Relaxed crystal structures

NaLiTlBi (F-43m), relaxed in r2SCAN+rVV10:
{"group": "F-43m", "cell": {"a": 7.357}, "sites": [["Na", "4c", 0.25, 0.25, 0.25], ["Li", "4d", 0.75, 0.75, 0.75], ["Tl", "4b", 0.5, 0.5, 0.5], ["Bi", "4a", 0, 0, 0]]}

NaSrHgBi (F-43m), relaxed in r2SCAN+rVV10:
{"group": "F-43m", "cell": {"a": 7.83}, "sites": [["Na", "4c", 0.25, 0.25, 0.25], ["Sr", "4d", 0.75, 0.75, 0.75], ["Hg", "4b", 0.5, 0.5, 0.5], ["Bi", "4a", 0, 0, 0]]}

NaCaHgBi (F-43m), relaxed in r2SCAN+rVV10:
{"group": "F-43m", "cell": {"a": 7.599}, "sites": [["Na", "4c", 0.25, 0.25, 0.25], ["Ca", "4d", 0.75, 0.75, 0.75], ["Hg", "4b", 0.5, 0.5, 0.5], ["Bi", "4a", 0, 0, 0]]}

NaBaHgBi (F-43m), relaxed in r2SCAN+rVV10:
{"group": "F-43m", "cell": {"a": 8.07}, "sites": [["Na", "4c", 0.25, 0.25, 0.25], ["Ba", "4d", 0.75, 0.75, 0.75], ["Hg", "4b", 0.5, 0.5, 0.5], ["Bi", "4a", 0, 0, 0]]}

NaLaAuBi (F-43m), relaxed in r2SCAN+rVV10:
{"group": "F-43m", "cell": {"a": 7.579}, "sites": [["Na", "4c", 0.25, 0.25, 0.25], ["La", "4d", 0.75, 0.75, 0.75], ["Au", "4b", 0.5, 0.5, 0.5], ["Bi", "4a", 0, 0, 0]]}

KNaTlBi (F-43m), relaxed in r2SCAN+rVV10:
{"group": "F-43m", "cell": {"a": 7.939}, "sites": [["Na", "4c", 0.25, 0.25, 0.25], ["K", "4d", 0.75, 0.75, 0.75], ["Tl", "4b", 0.5, 0.5, 0.5], ["Bi", "4a", 0, 0, 0]]}

NaBaCdBi (F-43m), relaxed in r2SCAN+rVV10:
{"group": "F-43m", "cell": {"a": 8.103}, "sites": [["Na", "4c", 0.25, 0.25, 0.25], ["Ba", "4d", 0.75, 0.75, 0.75], ["Cd", "4b", 0.5, 0.5, 0.5], ["Bi", "4a", 0, 0, 0]]}

Na2SrCaHg2Bi2 (I-42d), relaxed in r2SCAN+rVV10:
{"group": "I-42d", "cell": {"a": 7.708, "c": 15.439}, "sites": [["Ca", "4a", 0, 0, 0], ["Sr", "4b", 0, 0, 0.5], ["Na", "8c", 0, 0, 0.2537], ["Bi", "8d", 0.2355, 0.25, 0.125], ["Hg", "8d", 0.7629, 0.25, 0.125]]}

NaSrHgBi (P4/nmm), relaxed in r2SCAN+rVV10:
{"group": "P4/nmm", "origin": 1, "cell": {"a": 5.557, "c": 7.671}, "sites": [["Na", "2a", 0, 0, 0], ["Sr", "2b", 0, 0, 0.5], ["Bi", "2c", 0, 0.5, 0.2313], ["Hg", "2c", 0, 0.5, 0.7745]]}

NaSrHgBi (P42/mmc), relaxed in r2SCAN+rVV10:
{"group": "P4_2/mmc", "cell": {"a": 5.519, "c": 7.941}, "sites": [["Na", "2e", 0, 0, 0.25], ["Sr", "2f", 0.5, 0.5, 0.25], ["Bi", "2c", 0, 0.5, 0], ["Hg", "2d", 0, 0.5, 0.5]]}

NaSrHgBi (Amm2), relaxed in r2SCAN+rVV10:
{"group": "Amm2", "cell": {"a": 4.723, "b": 4.686, "c": 11.909}, "sites": [["Na", "2a", 0, 0, 0.135], ["Bi", "2a", 0, 0, 0.4161], ["Hg", "2b", 0.5, 0, 0.5911], ["Sr", "2b", 0.5, 0, 0.8621]]}
